Relaxed surfaces of Pd3Ta (P63/mmc)

Miller indices refer to the conventional cell with roughly a = 5.6 Å, c = 4.6 Å. A slab's termination, or an adsorbate's site, needn't be the most stable one. Unless it was free, the lattice is the bulk crystal's, which may come from another functional.

A (0001) slab (18 Pd and 6 Ta atoms), relaxed in r2SCAN:
24
Lattice="5.5026 0 0 -2.7513 4.7654 0 0 0 26.5074" pbc="T T F"
Pd 1.397 0.806 7.459
Pd 4.106 0.806 7.459
Pd 2.751 3.153 7.459
Ta 0 3.177 7.653
Ta 2.751 1.588 9.674
Pd 0 1.599 9.785
Pd -1.367 3.966 9.785
Pd 1.367 3.966 9.785
Pd 1.393 0.804 12.087
Pd 4.109 0.804 12.087
Ta 0 3.177 12.119
Pd 2.751 3.157 12.087
Pd 0 1.609 14.42
Ta 2.751 1.588 14.389
Pd -1.358 3.961 14.42
Pd 1.358 3.961 14.42
Pd 1.384 0.799 16.723
Pd 4.118 0.799 16.723
Pd 2.751 3.167 16.723
Ta 0 3.177 16.833
Ta 2.751 1.588 18.854
Pd 0 1.613 19.049
Pd -1.355 3.959 19.049
Pd 1.355 3.959 19.049

A (10-10) slab (18 Pd and 6 Ta atoms), relaxed in r2SCAN:
24
Lattice="4.643 0 0 0 5.5026 0 0 0 27.5931" pbc="T T F"
Pd 3.482 1.393 7.469
Pd 3.482 4.109 7.469
Pd 1.161 0 8.177
Ta 1.161 2.751 8.335
Ta 3.482 0 9.687
Pd 3.482 2.751 9.858
Pd 1.161 1.358 10.603
Pd 1.161 4.145 10.603
Pd 3.482 1.356 12.215
Pd 3.482 4.147 12.215
Pd 1.161 2.751 13.01
Ta 1.161 0 13.052
Ta 3.482 2.751 14.541
Pd 3.482 0 14.583
Pd 1.161 1.396 15.378
Pd 1.161 4.107 15.378
Pd 3.482 1.393 16.99
Pd 3.482 4.109 16.99
Pd 1.161 0 17.735
Ta 1.161 2.751 17.906
Ta 3.482 0 19.258
Pd 3.482 2.751 19.416
Pd 1.161 1.358 20.124
Pd 1.161 4.145 20.124

A (30-31) slab (42 Pd and 14 Ta atoms), relaxed in r2SCAN:
56
Lattice="5.5026 0 0 2.7513 14.7215 0 0 0 24.6691" pbc="T T F"
Pd 5.503 0.476 7.481
Pd 1.372 3.026 7.508
Pd 4.131 3.026 7.508
Ta 2.751 0.782 7.73
Pd 5.503 12.873 8.106
Pd 4.123 10.325 8.152
Pd 6.882 10.325 8.152
Ta 2.751 12.56 8.363
Pd 5.503 4.987 8.91
Pd 4.119 7.444 8.877
Pd 6.886 7.444 8.877
Ta 2.751 4.989 9.062
Ta 5.503 2.296 9.648
Pd 2.751 2.283 9.836
Pd 4.113 14.569 9.774
Pd 6.892 14.569 9.774
Ta 2.751 9.386 10.223
Pd 5.503 9.426 10.393
Pd 4.125 11.877 10.467
Pd 6.88 11.877 10.467
Ta 5.503 6.73 11
Pd 1.354 4.219 11.215
Pd 4.149 4.219 11.215
Pd 2.751 6.66 11.176
Ta 2.751 13.791 12.005
Pd 5.503 13.786 12.023
Pd 1.354 1.511 12.066
Pd 4.149 1.511 12.066
Pd 4.149 8.583 12.603
Pd 6.856 8.583 12.603
Pd 2.751 11.029 12.646
Ta 5.503 11.025 12.664
Pd 2.751 3.434 13.493
Pd 1.354 5.875 13.454
Pd 4.149 5.875 13.454
Ta 5.503 3.363 13.669
Pd 4.129 12.938 14.202
Pd 6.877 12.938 14.202
Pd 5.503 0.668 14.276
Ta 2.751 0.708 14.446
Pd 2.751 7.811 14.833
Pd 4.141 10.247 14.895
Pd 6.864 10.247 14.895
Ta 5.503 7.798 15.021
Ta 2.751 5.104 15.607
Pd 1.383 2.65 15.792
Pd 4.119 2.65 15.792
Pd 5.503 5.107 15.759
Ta 5.503 12.256 16.306
Pd 4.131 14.49 16.517
Pd 6.875 14.49 16.517
Pd 2.751 11.942 16.564
Ta 2.751 9.312 16.939
Pd 1.372 7.067 17.161
Pd 4.131 7.067 17.161
Pd 5.503 9.617 17.188

A (20-21) slab (30 Pd and 10 Ta atoms), relaxed in r2SCAN:
40
Lattice="5.5026 0 0 2.7513 10.4373 0 0 0 23.7458" pbc="T T F"
Pd 5.503 4.339 7.44
Pd 4.121 9.816 7.464
Pd 6.884 9.816 7.464
Ta 2.751 4.588 7.699
Pd 2.751 1.9 7.75
Pd 4.136 6.881 7.768
Pd 6.87 6.881 7.768
Ta 5.503 1.573 7.963
Ta 2.751 8.627 9.412
Pd 1.364 3.366 9.609
Pd 4.138 3.366 9.609
Pd 5.503 8.603 9.568
Ta 5.503 5.828 9.784
Pd 1.375 0.6 9.961
Pd 4.128 0.6 9.961
Pd 2.751 5.809 9.964
Pd 2.751 2.283 11.742
Ta 5.503 2.288 11.719
Pd 4.151 7.473 11.652
Pd 6.855 7.473 11.652
Pd 2.751 9.888 12.004
Ta 5.503 9.884 12.026
Pd 1.352 4.698 12.094
Pd 4.151 4.698 12.094
Pd 1.376 1.135 13.785
Pd 4.126 1.135 13.785
Pd 2.751 6.363 13.782
Ta 5.503 6.344 13.962
Pd 4.138 8.806 14.136
Pd 6.867 8.806 14.136
Pd 5.503 3.569 14.177
Ta 2.751 3.544 14.334
Ta 2.751 0.161 15.783
Pd 4.136 5.291 15.978
Pd 6.87 5.291 15.978
Ta 2.751 7.583 16.047
Pd 2.751 10.271 15.996
Pd 1.381 2.356 16.282
Pd 4.121 2.356 16.282
Pd 5.503 7.832 16.305
